Relaxed structures from a DFT study of B on Zr's site in HfZrO4 (P21)

They can include metastable forms and reference structures, such as a clean host or a free molecule. Learned potentials proposed many of the starting structures, and made any amorphous part.

A periodic cell (BHf16O64Zr15, charge -1), relaxed in r2SCAN:
96
Lattice="-0.0046 0 10.5321 10.0993 0 5.2652 -0.0023 10.1551 5.266" pbc="T T T"
O 2.134 0.34 1.905
O 2.577 3.406 3.146
O 5.213 1.281 3.841
O 0.226 6.389 3.856
O 0.118 1.265 3.977
O 2.854 0.75 4.542
O 7.828 0.703 4.476
O 2.874 5.802 4.551
Hf 3.834 2.496 5.091
Hf 1.13 0.07 5.366
Hf 1.188 5.084 5.479
O 2.131 8.223 5.876
O 2.209 3.274 5.956
O 7.323 3.336 5.988
O 4.823 1.285 6.434
O 9.818 1.256 6.399
O 4.861 6.33 6.454
O 4.886 3.788 6.683
O 2.155 0.73 7.148
O 7.202 0.732 7.13
O 2.174 5.792 7.217
O 7.212 5.761 7.197
Zr 6.253 2.53 7.734
Zr 6.249 7.585 7.737
Zr 1.184 7.663 7.694
Zr 1.209 2.506 7.799
Zr 9.007 0.123 8.049
Zr 3.82 10.114 8.049
Zr 3.877 5.096 8.06
Zr 8.98 5.027 8.159
O 7.954 3.217 8.567
O 2.924 8.229 8.596
O 7.945 8.322 8.581
O 2.865 3.302 8.664
O 0.125 1.274 9.089
O 5.185 1.273 9.097
O 0.207 6.347 9.135
O 5.229 6.335 9.126
O 5.274 3.801 9.333
O 0.213 8.892 9.281
O 5.232 8.868 9.338
O 0.08 3.805 9.596
O 9.994 3.992 9.698
O 2.786 0.809 9.788
O 7.801 0.754 9.765
O 2.873 5.791 9.849
O 7.875 5.88 9.807
Hf 3.929 2.533 10.337
Hf 8.91 2.486 10.387
Hf 3.852 7.604 10.373
Hf 8.949 7.633 10.352
Hf 1.14 0.031 10.74
Hf 6.249 5.094 10.702
Hf 1.161 5.154 10.697
Hf 6.181 10.132 10.693
O 7.246 3.312 11.239
O 2.195 8.402 11.198
O 7.242 8.354 11.208
O 2.267 3.288 11.299
O 4.823 1.257 11.704
O 9.888 6.347 11.742
O 4.893 6.365 11.73
O 9.878 1.276 11.777
O 4.85 3.817 11.934
O 4.869 8.898 11.942
O 9.878 8.888 11.899
O 10.009 3.806 12.187
O 7.194 0.737 12.407
O 0.432 3.925 12.434
O 2.248 5.935 12.389
O 7.224 5.796 12.46
B 1.728 3.416 12.599
Zr 6.194 2.541 12.985
Zr 1.172 7.662 12.975
Zr 6.278 7.652 12.999
Zr 3.892 5.164 13.314
Zr 3.831 10.152 13.316
Zr 8.907 5.077 13.375
O 7.854 3.266 13.885
O 2.886 8.343 13.86
O 7.955 8.361 13.867
O 5.257 6.364 14.392
O 5.108 3.81 14.597
O 0.18 8.923 14.56
O 5.223 8.894 14.588
O 7.873 5.863 15.101
Hf 8.837 2.393 15.597
Hf 3.861 7.599 15.624
Hf 8.919 7.638 15.597
Hf 6.226 5.074 15.984
Hf 6.201 10.131 15.955
O 7.251 8.369 16.494
O 9.873 6.326 16.993
O 9.9 8.891 17.139
O 4.853 8.85 17.191
Zr 8.896 10.142 18.543

A periodic cell (BHf16O64Zr15, charge +1), relaxed in r2SCAN:
96
Lattice="-0.0046 0 10.5321 10.0993 0 5.2652 -0.0023 10.1551 5.266" pbc="T T T"
O 0.013 1.37 1.095
B 0.437 2.4 2.125
O -0.002 1.771 3.374
O 5.273 1.286 3.943
O 0.205 6.445 3.899
O -0.003 4.061 4.311
O 2.831 0.832 4.503
O 2.89 5.745 4.519
O 7.95 0.74 4.561
Hf 3.931 2.458 5.273
Hf 6.274 0.001 5.438
Hf 1.195 5.171 5.487
O 2.098 8.06 5.789
O 2.226 3.313 5.893
O 7.2 3.27 5.953
O 4.897 1.236 6.537
O 4.867 6.309 6.471
O 4.862 3.781 6.754
O 2.264 0.756 7.201
O 7.285 0.781 7.16
O 7.207 5.778 7.181
O 2.153 5.783 7.27
O 2.056 10.041 7.27
Zr 1.198 2.572 7.723
Zr 6.268 7.591 7.749
Zr 1.253 7.778 7.699
Zr 6.261 2.578 7.79
Zr 8.973 0.088 8.021
Zr 3.846 5.101 8.123
Zr 8.962 5.104 8.144
Zr 3.864 10.079 8.086
O 7.951 8.378 8.616
O 2.843 3.258 8.726
O 7.839 3.385 8.684
O 3.006 8.152 8.66
O 0.133 1.339 8.998
O 5.266 1.278 9.182
O 5.244 6.342 9.157
O 0.247 6.473 9.18
O 5.265 8.901 9.345
O 0.238 9.088 9.326
O 5.227 3.811 9.389
O 0.145 3.88 9.427
O 7.948 0.763 9.81
O 7.869 5.927 9.827
O 2.888 0.711 9.888
O 2.882 5.75 9.944
Hf 3.945 2.512 10.383
Hf 8.939 2.609 10.352
Hf 3.943 7.587 10.399
Hf 8.957 7.673 10.367
Hf 6.28 0.004 10.723
Hf 6.287 5.077 10.705
Hf 1.162 5.116 10.75
Hf 1.314 10.111 10.766
O 7.257 8.372 11.246
O 2.154 3.212 11.283
O 7.232 3.295 11.268
O 2.263 8.365 11.26
O 10.023 1.28 11.557
O 4.824 1.232 11.791
O 4.906 6.339 11.772
O 9.891 6.408 11.788
O 9.843 8.946 11.862
O 4.784 3.774 11.99
O 4.916 8.885 11.958
O 9.926 3.819 12.069
O 7.238 0.783 12.45
O 2.162 5.775 12.491
O 7.232 5.797 12.473
O 1.902 2.719 12.657
Zr 6.202 2.548 13.036
Zr 1.209 7.621 13.046
Zr 6.324 7.649 13.023
Zr 8.933 0.007 13.278
Zr 3.928 5.206 13.298
Zr 8.967 5.173 13.373
Zr 3.93 10.125 13.378
O 7.832 3.357 13.941
O 2.962 8.297 13.856
O 8.006 8.364 13.898
O 5.283 6.354 14.408
O 4.942 3.796 14.603
O 0.224 8.949 14.555
O 5.299 8.89 14.621
O 7.906 5.889 15.129
Hf 8.881 2.553 15.581
Hf 3.917 7.567 15.638
Hf 8.98 7.678 15.631
Hf 6.246 5.066 15.99
Hf 1.234 10.084 15.961
O 7.309 8.413 16.541
O 9.903 6.321 17.035
O 4.874 8.838 17.198
O 9.977 8.876 17.205
O 9.859 3.636 17.354

A periodic cell (BHf16O64Zr15, charge +3), relaxed in r2SCAN:
96
Lattice="-0.0046 0 10.5321 10.0993 0 5.2652 -0.0023 10.1551 5.266" pbc="T T T"
B 0.422 2.375 2.133
O 0.001 1.722 3.373
O 0.205 6.436 3.919
O 5.297 1.273 3.961
O 0.003 4.031 4.305
O 2.794 0.83 4.382
O 7.974 0.722 4.558
O 2.85 5.9 4.556
Hf 3.905 2.435 5.281
Hf 6.303 0.007 5.469
Hf 1.179 5.153 5.48
O 2.232 3.352 5.897
O 7.188 3.258 5.973
O 2.286 8.557 6.033
O 10.063 1.362 6.362
O 4.903 1.228 6.533
O 4.894 6.304 6.469
O 4.847 3.773 6.756
O 2.237 9.747 6.913
O 2.317 0.826 7.119
O 7.279 0.783 7.169
O 7.22 5.755 7.18
O 2.188 5.908 7.219
Zr 1.204 2.581 7.704
Zr 6.241 2.58 7.807
Zr 6.306 7.541 7.759
Zr 1.165 7.711 7.809
Zr 8.944 0.056 8.018
Zr 3.834 5.109 8.113
Zr 8.969 5.083 8.155
Zr 4.021 10.057 8.163
O 7.958 8.371 8.617
O 2.81 3.319 8.727
O 7.834 3.374 8.692
O 2.962 8.23 8.707
O 0.133 1.312 8.978
O 5.244 1.266 9.191
O 5.22 6.34 9.157
O 0.226 6.436 9.189
O 0.258 9.061 9.316
O 5.215 3.807 9.384
O 0.117 3.856 9.44
O 5.29 8.89 9.357
O 7.945 0.749 9.81
O 2.821 0.785 9.81
O 7.854 5.934 9.825
O 2.846 5.776 9.938
Hf 8.93 2.589 10.344
Hf 3.928 2.513 10.374
Hf 3.926 7.573 10.41
Hf 8.949 7.659 10.373
Hf 1.076 0.092 10.477
Hf 6.286 0.014 10.728
Hf 6.272 5.067 10.703
Hf 1.158 5.065 10.769
Hf 1.316 10.105 10.759
O 2.145 3.172 11.291
O 7.226 3.289 11.274
O 2.292 8.39 11.322
O 7.282 8.39 11.267
O 10.023 1.266 11.554
O 4.797 1.226 11.805
O 4.896 6.332 11.787
O 9.913 6.417 11.793
O 9.913 8.951 11.847
O 4.771 3.787 11.987
O 4.92 8.872 11.971
O 9.929 3.823 12.073
O 7.215 0.798 12.45
O 2.162 5.746 12.51
O 7.23 5.794 12.464
O 1.899 2.586 12.628
Zr 6.177 2.57 13.019
Zr 1.22 7.591 13.045
Zr 6.337 7.637 13.012
Zr 3.923 5.212 13.315
Zr 8.935 5.143 13.383
Zr 3.921 10.124 13.37
O 8.032 8.336 13.893
O 7.792 3.368 13.957
O 2.908 8.347 13.971
O 5.288 6.358 14.422
O 0.211 8.923 14.529
O 4.89 3.79 14.613
O 5.327 8.884 14.617
O 7.896 5.879 15.138
Hf 8.835 2.564 15.586
Hf 4.04 7.586 15.63
Hf 8.963 7.653 15.655
Hf 6.244 5.04 15.997
O 7.333 8.43 16.555
O 9.913 6.298 17.041
O 4.926 8.824 17.219
O 9.994 8.86 17.197
O 9.878 3.623 17.378
Zr 8.889 10.137 18.491

A periodic cell (BHf16O64Zr15, atomic moments summing to 0.9 μB), relaxed in r2SCAN:
96
Lattice="-0.0046 0 10.5321 10.0993 0 5.2652 -0.0023 10.1551 5.266" pbc="T T T"
O 2.041 0.009 1.934
O 2.571 3.416 3.171
O 5.229 1.269 3.857
O 0.227 6.395 3.859
O 0.117 1.259 3.957
O 7.837 0.692 4.475
O 2.831 0.76 4.464
O 2.862 5.857 4.555
Hf 3.827 2.496 5.09
Hf 1.123 0.073 5.366
Hf 1.189 5.092 5.485
O 2.183 8.379 5.904
O 2.221 3.292 5.965
O 7.312 3.323 5.99
O 4.813 1.282 6.434
O 9.86 1.277 6.394
O 4.884 6.325 6.445
O 4.887 3.792 6.692
O 2.167 0.745 7.124
O 7.211 0.74 7.125
O 7.227 5.755 7.191
O 2.197 5.859 7.195
Zr 6.242 2.536 7.743
Zr 6.274 7.553 7.735
Zr 1.174 7.698 7.719
Zr 1.215 2.514 7.794
Zr 8.999 0.117 8.038
Zr 3.87 5.11 8.057
Zr 3.914 10.058 8.099
Zr 8.987 5.031 8.163
O 7.949 3.222 8.565
O 2.959 8.186 8.61
O 7.949 8.318 8.573
O 2.852 3.323 8.673
O 0.099 1.276 9.06
O 5.168 1.266 9.11
O 5.236 6.331 9.129
O 0.219 6.354 9.134
O 5.273 3.797 9.337
O 0.214 8.893 9.28
O 5.232 8.874 9.338
O 0.073 3.803 9.608
O 9.992 3.993 9.706
O 2.743 0.838 9.802
O 7.795 0.751 9.756
O 7.874 5.878 9.808
O 2.879 5.774 9.861
Hf 3.919 2.542 10.337
Hf 8.9 2.484 10.367
Hf 3.849 7.582 10.391
Hf 8.934 7.626 10.352
Hf 1.057 0.045 10.637
Hf 1.161 5.147 10.697
Hf 6.249 5.087 10.7
Hf 6.19 10.139 10.71
O 7.242 3.298 11.242
O 7.224 8.348 11.2
O 2.204 8.416 11.203
O 2.266 3.272 11.326
O 4.765 1.238 11.735
O 4.902 6.354 11.74
O 9.911 6.368 11.742
O 9.871 1.283 11.76
O 4.848 3.814 11.94
O 9.848 8.891 11.865
O 4.867 8.897 11.951
O 10.031 3.83 12.201
O 7.169 0.741 12.404
O 0.434 3.942 12.447
O 2.257 5.941 12.387
O 7.236 5.797 12.453
B 1.724 3.434 12.621
Zr 6.191 2.551 12.986
Zr 6.293 7.648 12.99
Zr 1.176 7.656 12.965
Zr 3.892 5.167 13.319
Zr 3.824 10.148 13.316
Zr 8.914 5.086 13.378
O 7.846 3.274 13.89
O 2.871 8.359 13.891
O 7.968 8.357 13.858
O 5.261 6.365 14.393
O 0.17 8.921 14.544
O 5.097 3.806 14.602
O 5.237 8.891 14.585
O 7.879 5.864 15.103
Hf 8.821 2.398 15.591
Hf 3.928 7.597 15.612
Hf 8.918 7.635 15.601
Hf 6.237 5.058 15.984
Hf 6.198 10.139 15.954
O 7.258 8.381 16.492
O 9.883 6.332 16.992
O 9.907 8.898 17.132
O 4.872 8.833 17.191
Zr 8.871 10.141 18.514

A periodic cell (BHf16O64Zr15, charge +2, atomic moments summing to 0.9 μB), relaxed in r2SCAN:
96
Lattice="-0.0046 0 10.5321 10.0993 0 5.2652 -0.0023 10.1551 5.266" pbc="T T T"
O 2.114 0.089 1.928
B 0.384 2.35 2.118
O 5.282 1.287 3.939
O 0.203 6.428 3.905
O 0.004 4.03 4.305
O 2.824 0.841 4.477
O 2.863 5.825 4.539
O 7.951 0.736 4.552
Hf 3.924 2.455 5.275
Hf 6.286 -0.001 5.449
Hf 1.185 5.143 5.484
O 2.233 3.328 5.903
O 2.187 8.288 5.915
O 7.197 3.27 5.954
O 10.05 1.347 6.359
O 4.901 1.237 6.53
O 4.87 6.321 6.474
O 4.858 3.787 6.747
O 2.282 0.772 7.172
O 7.274 0.779 7.167
O 2.163 5.831 7.249
O 7.211 5.769 7.182
Zr 1.201 2.56 7.723
Zr 1.202 7.724 7.745
Zr 6.257 2.583 7.787
Zr 6.287 7.577 7.758
Zr 8.943 0.054 8.022
Zr 3.843 5.104 8.112
Zr 8.963 5.085 8.149
Zr 3.958 10.107 8.116
O 10.084 1.731 8.638
O 7.958 8.376 8.621
O 2.829 3.287 8.733
O 7.843 3.371 8.684
O 2.958 8.252 8.661
O 0.153 1.305 9.008
O 5.268 1.28 9.182
O 5.224 6.348 9.152
O 0.238 6.436 9.187
O 0.245 9.059 9.322
O 5.231 3.818 9.373
O 0.138 3.856 9.433
O 5.279 8.895 9.353
O 2.876 0.743 9.841
O 7.953 0.746 9.814
O 7.861 5.928 9.823
O 2.86 5.776 9.93
Hf 3.958 2.511 10.359
Hf 8.934 2.591 10.352
Hf 3.933 7.595 10.389
Hf 8.957 7.662 10.372
Hf 6.293 0.004 10.726
Hf 1.16 5.089 10.749
Hf 6.275 5.081 10.704
Hf 1.317 10.097 10.761
O 2.149 3.139 11.301
O 7.226 3.296 11.261
O 2.27 8.361 11.28
O 7.28 8.388 11.264
O 10.027 1.265 11.559
O 4.834 1.241 11.787
O 4.896 6.351 11.773
O 9.901 6.398 11.783
O 9.894 8.936 11.876
O 4.774 3.79 11.978
O 4.918 8.882 11.958
O 9.927 3.806 12.073
O 7.242 0.794 12.446
O 2.159 5.731 12.498
O 7.225 5.794 12.47
O 1.89 2.583 12.612
Zr 6.197 2.566 13.017
Zr 1.217 7.596 13.048
Zr 6.32 7.644 13.021
Zr 3.935 5.224 13.31
Zr 8.947 5.15 13.374
Zr 3.93 10.127 13.37
O 7.827 3.351 13.935
O 2.943 8.309 13.888
O 8.01 8.341 13.901
O 5.287 6.364 14.422
O 4.92 3.8 14.599
O 0.225 8.919 14.554
O 5.301 8.893 14.626
O 7.906 5.871 15.132
Hf 8.858 2.552 15.577
Hf 8.974 7.657 15.645
Hf 3.944 7.601 15.655
Hf 1.187 10.145 15.87
Hf 6.239 5.068 15.994
O 7.32 8.412 16.547
O 9.91 6.296 17.032
O 4.909 8.851 17.219
O 9.986 8.858 17.208
O 9.873 3.614 17.369
Zr 8.924 10.149 18.53

A periodic cell (BHf16O64Zr15, charge +2, atomic moments summing to 0.9 μB), relaxed in r2SCAN:
96
Lattice="-0.0046 0 10.5321 10.0993 0 5.2652 -0.0023 10.1551 5.266" pbc="T T T"
O 0.036 1.398 1.283
O 2.03 0.514 2.045
B 1.026 1.498 2.404
O 2.641 3.265 3.152
O 0.339 1.326 3.663
O 5.275 1.293 3.886
O 0.168 6.416 3.852
O 0.027 3.958 4.214
O 2.818 5.826 4.511
O 2.896 0.765 4.568
O 7.974 0.758 4.627
Hf 3.892 2.49 5.205
Hf 1.195 0.04 5.421
Hf 6.266 0.013 5.425
Hf 1.124 5.14 5.43
O 7.182 3.27 5.909
O 2.187 8.358 5.936
O 2.218 3.332 5.96
O 4.874 1.279 6.493
O 4.838 6.344 6.454
O 4.823 3.812 6.685
O 7.22 0.75 7.179
O 2.197 0.769 7.196
O 2.123 5.834 7.202
O 7.184 5.754 7.176
Zr 1.173 2.604 7.722
Zr 6.266 2.606 7.69
Zr 1.166 7.699 7.705
Zr 6.261 7.573 7.757
Zr 8.978 5.042 8.05
Zr 8.864 0.019 8.066
Zr 3.809 5.116 8.079
Zr 3.927 10.124 8.109
O 7.955 3.234 8.577
O 2.888 8.319 8.614
O 7.912 8.423 8.608
O 2.84 3.282 8.805
O 0.187 1.334 9.128
O 0.138 6.435 9.133
O 5.165 6.365 9.129
O 5.278 1.298 9.154
O 5.301 3.836 9.278
O 0.232 3.87 9.304
O 0.183 8.957 9.326
O 5.224 8.905 9.354
O 7.967 0.738 9.847
O 7.823 5.921 9.782
O 2.865 0.796 9.897
O 2.799 5.814 9.857
Hf 4.073 2.491 10.269
Hf 8.902 7.66 10.33
Hf 8.902 2.617 10.367
Hf 3.832 7.629 10.364
Hf 6.217 5.141 10.667
Hf 0.984 5.275 10.66
O 7.201 3.331 11.226
O 2.184 8.406 11.236
O 7.234 8.376 11.243
O 9.963 1.349 11.657
O 4.831 6.382 11.735
O 9.857 6.41 11.735
O 4.84 1.26 11.774
O 4.696 3.803 11.87
O 9.885 8.961 11.891
O 9.892 3.85 11.995
O 4.863 8.912 11.953
O 2.102 5.79 12.395
O 7.156 5.794 12.447
O 7.223 0.811 12.459
O 1.811 2.861 12.699
Zr 6.196 2.602 13.008
Zr 1.147 7.683 13
Zr 6.22 7.657 13.004
Zr 8.912 0.074 13.324
Zr 8.876 5.143 13.32
Zr 3.84 5.222 13.272
Zr 3.864 10.146 13.33
O 7.89 3.316 13.914
O 2.888 8.352 13.874
O 7.92 8.377 13.873
O 5.218 6.381 14.388
O 5.017 3.822 14.552
O 0.189 8.934 14.561
O 5.237 8.921 14.627
O 7.864 5.884 15.096
Hf 8.96 2.629 15.636
Hf 3.882 7.619 15.641
Hf 8.897 7.712 15.627
Hf 1.177 10.134 15.898
Hf 6.201 5.088 15.958
Hf 6.261 10.149 16.009
O 7.246 8.402 16.53
O 9.798 3.985 16.999
O 9.856 6.502 17.012
O 4.886 8.875 17.23
O 9.917 8.987 17.198

A periodic cell (BHf16O64Zr15, charge +1), relaxed in r2SCAN:
96
Lattice="-0.0046 0 10.5321 10.0993 0 5.2652 -0.0023 10.1551 5.266" pbc="T T T"
O 2.584 3.423 3.195
O 0.108 1.246 3.922
O 5.257 1.264 3.879
O 0.237 6.401 3.881
O 2.804 0.764 4.37
O 7.849 0.661 4.476
O 2.858 5.897 4.568
Hf 3.821 2.494 5.075
Hf 1.116 0.08 5.356
Hf 1.181 5.093 5.497
O 2.229 3.297 5.964
O 7.273 3.302 5.988
O 2.258 8.608 6.016
O 4.798 1.277 6.435
O 9.875 1.302 6.386
O 4.903 6.316 6.447
O 4.87 3.791 6.696
O 2.208 9.786 6.913
O 7.211 0.748 7.12
O 2.178 0.755 7.085
O 7.236 5.739 7.193
O 2.221 5.921 7.17
Zr 6.216 2.54 7.75
Zr 6.297 7.525 7.739
Zr 1.238 2.512 7.78
Zr 1.139 7.666 7.774
Zr 8.985 0.103 8.025
Zr 3.867 5.118 8.061
Zr 3.994 10.025 8.148
Zr 8.991 5.031 8.183
O 7.938 3.224 8.552
O 2.959 8.184 8.64
O 7.96 8.307 8.566
O 2.834 3.358 8.686
O 0.059 1.296 9.021
O 5.14 1.258 9.118
O 0.219 6.346 9.15
O 5.232 6.327 9.135
O 5.266 3.791 9.338
O 0.224 8.888 9.283
O 5.253 8.864 9.34
O 7.776 0.735 9.738
O 0.031 3.81 9.664
O 9.97 3.993 9.741
O 2.687 0.886 9.761
O 7.871 5.89 9.813
O 2.866 5.774 9.868
Hf 3.902 2.548 10.339
Hf 8.872 2.458 10.332
Hf 3.839 7.564 10.41
Hf 8.933 7.627 10.354
Hf 0.971 0.12 10.534
Hf 1.153 5.13 10.722
Hf 6.248 5.081 10.7
Hf 6.198 10.145 10.727
O 7.24 3.291 11.243
O 2.216 8.435 11.232
O 7.237 8.356 11.21
O 2.256 3.255 11.354
O 4.734 1.233 11.75
O 9.866 1.296 11.734
O 4.909 6.347 11.749
O 9.915 6.389 11.758
O 9.887 8.909 11.848
O 4.837 3.817 11.935
O 4.868 8.889 11.956
O 10.087 3.873 12.252
O 7.146 0.749 12.396
O 2.27 5.957 12.393
O 0.45 3.963 12.492
O 7.235 5.786 12.456
B 1.729 3.436 12.649
Zr 6.175 2.561 12.977
Zr 6.308 7.64 12.981
Zr 1.175 7.657 12.963
Zr 3.892 5.17 13.326
Zr 3.817 10.139 13.309
Zr 8.905 5.075 13.396
O 7.992 8.341 13.848
O 7.831 3.274 13.891
O 2.844 8.38 13.963
O 5.264 6.37 14.405
O 0.161 8.931 14.524
O 5.089 3.807 14.6
O 5.256 8.884 14.573
O 7.873 5.867 15.115
Hf 8.782 2.402 15.587
Hf 3.996 7.579 15.595
Hf 8.914 7.633 15.613
Hf 6.24 5.039 15.988
Hf 6.181 10.143 15.954
O 7.266 8.394 16.496
O 9.886 6.337 17.008
O 9.911 8.904 17.124
O 4.886 8.814 17.187
Zr 8.839 10.14 18.477

A periodic cell (BHf16O64Zr15, charge +1), relaxed in r2SCAN:
96
Lattice="-0.0046 0 10.5321 10.0993 0 5.2652 -0.0023 10.1551 5.266" pbc="T T T"
O 2.221 1.024 1.959
O 2.879 3.065 3.155
O 5.207 1.238 3.837
O 0.289 2.206 3.862
O 0.158 6.202 3.878
O 0.163 3.669 4.062
O 7.841 0.73 4.519
O 2.847 0.675 4.581
O 2.821 5.801 4.557
Hf 3.827 2.485 5.09
Hf 1.171 5.051 5.467
O 7.172 3.231 5.938
O 2.184 3.278 5.946
O 2.271 8.499 6.057
O 9.772 1.161 6.412
O 4.808 1.268 6.448
O 4.847 6.348 6.459
O 4.812 3.811 6.66
O 2.191 0.726 7.246
O 7.117 0.68 7.196
O 7.179 5.746 7.174
O 2.147 5.813 7.16
Zr 1.153 2.552 7.742
Zr 6.196 2.568 7.696
Zr 1.176 7.631 7.736
Zr 6.246 7.583 7.744
Zr 8.862 0.034 7.94
Zr 8.88 4.966 7.999
Zr 3.84 5.078 8.076
Zr 3.873 10.12 8.067
O 2.862 3.245 8.648
O 7.87 3.239 8.637
O 2.86 8.335 8.649
O 7.941 8.317 8.609
O 0.165 1.266 9.126
O 5.247 1.263 9.14
O 5.191 6.344 9.131
O 0.176 6.432 9.166
O 0.228 3.824 9.291
O 5.231 3.816 9.305
O 5.227 8.864 9.339
O 0.183 9.154 9.324
O 7.988 0.715 9.794
O 2.812 5.785 9.847
O 7.847 5.83 9.816
O 2.845 0.738 9.851
Hf 3.926 2.507 10.301
Hf 3.86 7.584 10.372
Hf 8.89 7.565 10.366
Hf 8.813 2.497 10.473
Hf 1.122 0.046 10.715
Hf 6.196 5.086 10.695
Hf 6.195 10.15 10.687
Hf 1.089 5.065 10.766
Hf 1.269 10.083 10.838
O 7.262 8.373 11.242
O 7.161 3.314 11.252
O 2.198 8.319 11.298
O 2.203 3.143 11.387
O 9.94 1.239 11.716
O 4.875 1.259 11.726
O 4.831 6.341 11.75
O 9.898 6.338 11.748
O 4.819 3.807 11.919
O 9.878 3.799 11.948
O 4.86 8.867 11.951
O 9.943 8.855 11.955
O 7.274 0.799 12.386
O 7.197 5.799 12.446
O 2.13 5.75 12.461
B 2.316 2.428 12.603
Zr 6.2 2.565 13.02
Zr 6.237 7.619 13.017
Zr 1.149 7.559 13.069
Zr 3.851 5.099 13.302
Zr 8.895 5.117 13.362
Zr 3.875 10.129 13.36
O 7.9 3.304 13.898
O 2.88 8.3 13.906
O 7.962 8.335 13.851
O 5.211 6.337 14.391
O 5.138 3.796 14.588
O 0.196 8.846 14.648
O 5.247 8.875 14.629
O 7.874 5.873 15.103
Hf 3.862 7.619 15.649
Hf 8.944 7.693 15.63
Hf 8.934 2.553 15.656
Hf 6.195 5.062 15.946
Hf 6.252 10.15 15.974
O 7.28 8.386 16.52
O 9.733 3.891 17.023
O 9.902 6.399 17.005
O 4.916 8.885 17.227
O 9.94 8.872 17.251
Zr 8.893 10.151 18.614

A periodic cell (BHf16O64Zr15, charge -1), relaxed in r2SCAN:
96
Lattice="-0.0046 0 10.5321 10.0993 0 5.2652 -0.0023 10.1551 5.266" pbc="T T T"
O 2.252 1.024 1.94
O 2.847 3.066 3.154
O 5.216 1.233 3.829
O 0.179 6.382 3.862
O 0.124 1.209 4
O 0.022 3.916 4.193
O 7.856 0.718 4.538
O 2.865 0.652 4.576
O 2.833 5.775 4.551
Hf 3.827 2.459 5.084
Hf 1.115 0.034 5.417
Hf 1.129 5.063 5.421
O 7.158 3.207 5.92
O 2.178 3.25 5.918
O 2.247 8.474 6.038
O 4.817 1.24 6.434
O 9.796 1.182 6.426
O 4.842 6.317 6.456
O 4.817 3.777 6.673
O 2.137 0.709 7.182
O 7.173 0.675 7.194
O 7.187 5.724 7.187
O 2.157 5.799 7.178
Zr 6.228 2.515 7.703
Zr 1.156 2.544 7.75
Zr 1.158 7.597 7.752
Zr 6.261 7.554 7.753
Zr 8.973 0.081 8.074
Zr 8.961 4.996 8.059
Zr 3.844 5.072 8.067
Zr 3.888 10.1 8.085
O 2.874 3.245 8.643
O 7.909 3.209 8.585
O 2.872 8.308 8.623
O 7.942 8.326 8.603
O 5.18 1.242 9.091
O 0.154 6.313 9.147
O 5.189 6.324 9.128
O 0.168 1.282 9.153
O 0.233 3.783 9.324
O 5.263 3.79 9.313
O 0.203 8.848 9.326
O 5.226 8.856 9.36
O 2.811 0.74 9.82
O 7.819 0.747 9.811
O 7.847 5.867 9.812
O 2.811 5.771 9.851
Hf 3.939 2.491 10.28
Hf 8.946 2.515 10.337
Hf 3.836 7.584 10.379
Hf 8.916 7.612 10.357
Hf 1.109 0.054 10.727
Hf 6.23 5.064 10.697
Hf 6.227 10.132 10.715
Hf 1.089 5.053 10.761
O 7.252 3.289 11.242
O 7.242 8.338 11.238
O 2.189 8.344 11.252
O 2.225 3.147 11.376
O 4.861 1.24 11.7
O 4.834 6.32 11.739
O 9.883 6.345 11.732
O 9.863 1.294 11.804
O 4.849 3.783 11.916
O 9.933 3.81 11.995
O 4.856 8.849 11.966
O 9.944 8.869 11.963
O 7.192 0.703 12.446
O 2.136 5.769 12.458
O 7.192 5.776 12.459
B 2.336 2.424 12.588
Zr 6.234 2.529 12.987
Zr 1.144 7.643 12.991
Zr 6.244 7.617 13.022
Zr 8.895 0.031 13.348
Zr 3.854 5.093 13.297
Zr 8.894 5.057 13.341
Zr 3.817 10.119 13.318
O 7.914 3.253 13.896
O 2.862 8.291 13.902
O 7.929 8.335 13.883
O 5.211 6.325 14.385
O 5.131 3.781 14.584
O 0.185 8.922 14.619
O 5.204 8.859 14.633
O 7.862 5.815 15.103
Hf 8.907 7.614 15.617
Hf 8.944 2.543 15.689
Hf 3.845 7.594 15.653
Hf 6.19 5.03 15.966
Hf 6.224 10.112 15.971
O 7.241 8.329 16.509
O 9.739 3.903 17.044
O 9.914 6.4 17.005
O 4.884 8.838 17.248
O 9.89 8.916 17.191
